Relaxed surfaces of YHf3N5 (Cmcm)

Miller indices refer to the conventional cell with roughly a = 3.2 Å, b = 10.6 Å, c = 13.5 Å. A slab's termination, or an adsorbate's site, needn't be the most stable one. Unless it was free, the lattice is the bulk crystal's, which may come from another functional.

A (130) slab (30 Hf, 50 N and 10 Y atoms), relaxed in PBEsol:
90
Lattice="7.0796 0 0 0 13.3414 0 0 0 26.9071" pbc="T T F"
N 1.312 3.335 7.642
Y 6.133 3.335 7.827
N 4.155 1.874 8.165
N 4.155 4.796 8.165
Hf 2.077 1.558 8.359
Hf 2.077 5.113 8.359
N 7.062 0.624 8.653
N 7.062 6.046 8.653
Hf 4.943 0.11 8.863
Hf 4.943 6.56 8.863
N 2.799 7.261 9.067
N 2.799 12.751 9.067
Hf 0.743 8.067 9.323
Hf 0.743 11.945 9.323
N 5.724 8.5 9.507
N 5.724 11.513 9.507
N 1.523 10.006 9.636
Y 3.852 10.006 9.667
N 6.323 3.335 10.006
Y 4.05 3.335 10.095
N 2.039 1.914 10.407
N 2.039 4.756 10.407
Hf 7.039 1.544 10.641
Hf 7.039 5.127 10.641
N 4.939 0.674 10.887
N 4.939 5.997 10.887
Hf 2.85 0.001 11.11
Hf 2.85 6.67 11.11
N 0.744 7.386 11.316
N 0.744 12.626 11.316
Hf 5.704 8.209 11.575
Hf 5.704 11.803 11.575
N 3.627 8.58 11.795
N 3.627 11.433 11.795
Y 1.63 10.006 12.01
N 6.458 10.006 12.187
N 4.207 3.335 12.388
Y 1.938 3.335 12.466
N 7.01 1.876 12.756
N 7.01 4.794 12.756
Hf 4.921 1.528 12.997
Hf 4.921 5.142 12.997
N 2.82 0.655 13.229
N 2.82 6.015 13.229
Hf 0.717 0 13.454
Hf 0.717 6.671 13.454
N 5.694 7.326 13.678
N 5.694 12.686 13.678
Hf 3.593 8.199 13.91
Hf 3.593 11.813 13.91
N 1.504 8.547 14.151
N 1.504 11.465 14.151
Y 6.576 10.006 14.441
N 4.307 10.006 14.519
N 2.056 3.335 14.72
Y 6.885 3.335 14.897
N 4.888 1.909 15.112
N 4.888 4.762 15.112
Hf 2.811 1.539 15.332
Hf 2.811 5.132 15.332
N 0.691 0.715 15.591
N 0.691 5.956 15.591
Hf 5.664 -0.001 15.798
Hf 5.664 6.672 15.798
N 3.575 7.345 16.02
N 3.575 12.667 16.02
Hf 1.475 8.215 16.266
Hf 1.475 11.797 16.266
N 6.476 8.585 16.5
N 6.476 11.427 16.5
Y 4.465 10.006 16.812
N 2.191 10.006 16.901
Y 4.662 3.335 17.24
N 6.992 3.335 17.271
N 2.79 1.829 17.4
N 2.79 4.842 17.4
Hf 0.691 1.397 17.584
Hf 0.691 5.274 17.584
N 5.715 0.591 17.84
N 5.715 6.08 17.84
Hf 3.571 6.781 18.044
Hf 3.571 13.231 18.044
N 1.452 7.295 18.254
N 1.452 12.717 18.254
Hf 6.437 8.228 18.548
Hf 6.437 11.784 18.548
N 4.359 8.545 18.742
N 4.359 11.467 18.742
Y 2.381 10.006 19.081
N 0.122 10.006 19.265

A (001) slab (6 Hf, 10 N and 2 Y atoms), relaxed in PBEsol with the first 8 atoms held:
18
Lattice="3.1638 0 0 1.5819 5.2535 0 0 0 27.1888" pbc="T T F"
Hf 0 0 10.985
N 1.582 1.406 11.644
Hf 3.164 2.795 12.505
N 1.582 4.184 12.868
Y 1.582 0.228 14.321
N 3.164 1.849 14.321
N 1.582 4.184 15.773
Hf 3.164 2.795 16.137
N 1.582 3.43 7.705
Y 3.164 4.844 7.945
N 3.164 1.035 9.075
Hf 1.582 2.444 9.419
N 3.164 3.862 10.292
N 1.582 1.425 17.052
Hf 1.582 5.167 17.757
N 3.164 3.799 18.28
Hf 1.582 2.286 18.98
N 3.164 1.131 19.461

A (131) slab (30 Hf, 50 N and 10 Y atoms), relaxed in PBEsol with the first 35 atoms held:
90
Lattice="7.0796 0 0 2.1208 13.5464 0 0 0 27.2505" pbc="T T F"
Hf 2.838 5.756 11.632
N 7.814 6.364 11.973
N 4.21 2.256 12.274
N 7.003 0.758 12.408
Y 1.947 2.241 12.36
Hf 5.723 7.17 12.362
Hf 4.912 0.358 12.584
N 3.632 7.486 12.664
N 4.942 13.014 12.674
Hf 2.838 12.326 12.788
N 7.003 3.619 12.911
N 7.814 11.637 12.901
Hf 5.723 10.747 12.991
Hf 4.912 3.935 13.214
Y 1.608 8.864 13.215
N 3.632 10.347 13.167
N 6.425 8.849 13.301
N 2.821 4.741 13.602
Hf 7.797 5.349 13.944
N 5.693 5.958 14.286
N 2.09 1.849 14.587
N 4.882 0.351 14.72
Y 6.906 1.834 14.672
Hf 3.602 6.763 14.674
Hf 4.912 13.498 14.896
N 1.511 7.079 14.976
N 2.821 12.607 14.986
Hf 7.797 11.919 15.1
N 4.882 3.212 15.224
N 5.693 11.23 15.213
Hf 3.602 10.34 15.303
Hf 2.791 3.528 15.526
Y 6.567 8.457 15.527
N 8.591 9.94 15.48
N 4.304 8.442 15.613
N 1.326 3.088 7.62
Y 6.151 3.067 7.814
N 4.146 1.568 7.876
Hf 2.065 1.222 8.016
N 7.067 0.285 8.144
N 4.978 12.475 8.349
Hf 7.1 13.306 8.294
N 4.154 4.442 8.39
Y 5.756 10.284 8.492
Hf 2.854 11.668 8.487
Hf 2.079 4.711 8.648
N 3.668 9.844 8.551
N 7.845 11.23 8.575
N 7.065 5.552 9.087
Hf 4.945 6.045 9.387
N 2.797 6.694 9.748
Y 4.057 2.659 10.035
N 6.324 2.672 9.95
N 2.042 1.205 10.091
Hf 7.839 7.41 10.127
Hf 7.044 0.795 10.283
N 5.768 7.856 10.321
N 7.054 13.48 10.37
Hf 4.966 12.774 10.51
N 2.041 3.987 10.595
N 2.839 12.057 10.572
Y 3.72 9.148 10.672
Hf 7.856 11.089 10.688
N 5.751 10.775 10.805
Hf 7.039 4.316 10.898
N 1.458 9.196 10.942
N 4.945 5.146 11.286
N 0.68 4.202 15.86
Hf 5.669 4.935 16.195
N 3.58 5.588 16.61
Y 4.678 1.385 17.03
N 4.901 13.466 16.971
N 6.979 1.4 17.063
Hf 1.543 6.517 17.063
Hf 2.812 13.002 17.083
N 7.818 12.197 17.208
N 6.493 6.66 17.281
Hf 5.674 11.443 17.302
N 3.559 10.943 17.434
N 2.843 2.892 17.518
Hf 8.527 9.999 17.546
Hf 0.748 3.194 17.689
N 6.469 9.59 17.693
Y 4.456 8.069 17.939
N 2.2 8.157 17.95
N 5.769 3.982 18.147
Hf 3.538 4.728 18.516
N 1.449 5.072 18.73
Hf 6.442 5.676 19.045
N 4.563 6.26 19.449

A (132) slab (30 Hf, 50 N and 10 Y atoms), relaxed in PBEsol:
90
Lattice="7.0796 0 0 -2.8381 14.1436 0 0 0 26.7609" pbc="T T F"
N -0.279 2.4 7.779
Hf 4.929 2.906 8.293
N 2.838 3.435 8.683
N -0.559 7.73 8.745
Y 1.526 8.207 8.774
N 2.1 0.307 8.959
Y 6.927 0.369 8.967
Hf 0.744 3.748 8.953
N 3.616 9.09 9.048
Hf -1.379 9.54 9.045
N 0.757 10.351 9.036
N -2.102 11.687 9.049
N 2.058 13.021 8.986
Hf 2.904 11.178 9.136
Hf 0.002 12.573 9.078
N 5.598 4.425 9.476
N 4.878 1.642 9.866
Hf 3.524 5.076 10.034
Hf 2.755 1.767 10.118
N 1.457 5.424 10.195
N 0.701 2.612 10.709
Y -0.534 6.672 10.67
N 4.302 6.716 11.026
N 1.506 8.264 11.141
Hf 3.614 8.623 11.106
N -0.041 12.3 11.135
Hf 5.69 3.141 11.238
N -1.387 9.568 11.157
Hf 0.751 10.303 11.243
N 2.842 11.012 11.215
N 4.232 13.8 11.191
Hf -2.126 11.902 11.264
Y 1.985 13.741 11.304
N 3.576 3.806 11.668
N 2.769 0.866 12.075
Hf 1.426 4.467 12.133
Hf 0.703 1.11 12.4
N -0.626 4.685 12.485
N 5.648 1.832 12.952
Y 4.447 5.961 13.162
N 2.166 5.96 13.294
Hf 1.414 7.843 13.255
N -2.164 11.487 13.347
Hf 3.555 2.395 13.38
N -0.643 7.447 13.414
N 3.565 8.772 13.358
Hf -1.403 9.467 13.38
N 0.708 10.162 13.403
Hf 2.858 11.091 13.506
N 2.106 12.975 13.467
Y -0.174 12.974 13.599
N 1.463 2.958 13.809
N 0.657 0.106 14.276
Hf -0.672 3.68 14.361
Hf 5.685 0.324 14.628
N 4.342 3.925 14.686
N 3.535 0.985 15.093
Hf 1.421 1.649 15.522
Y 2.288 5.193 15.457
Hf -0.68 7.032 15.497
N 1.431 7.922 15.546
Hf 3.522 8.631 15.518
N 0.041 5.134 15.57
N 4.313 6.635 15.626
N -1.42 9.367 15.604
N 2.767 10.671 15.619
Hf 0.659 10.312 15.655
N -0.03 12.218 15.735
N 6.41 2.179 16.052
Y -2.273 12.263 16.091
Hf 4.356 3.024 16.643
N 2.816 13.51 16.566
Hf 0.749 13.858 16.727
N 2.233 3.149 16.895
N 1.513 0.366 17.285
Hf 1.369 7.756 17.625
Hf 4.27 6.361 17.682
N -0.705 7.247 17.712
N 3.515 8.583 17.725
Hf -1.427 9.394 17.716
N 0.657 9.844 17.713
Hf 6.367 1.043 17.808
Y 0.183 4.422 17.793
N 5.01 4.484 17.802
N 2.215 5.913 17.775
Y 2.747 10.727 17.987
N -2.248 11.204 18.016
N 4.273 1.356 18.078
Hf 2.182 1.885 18.468
N 0.31 2.39 18.982
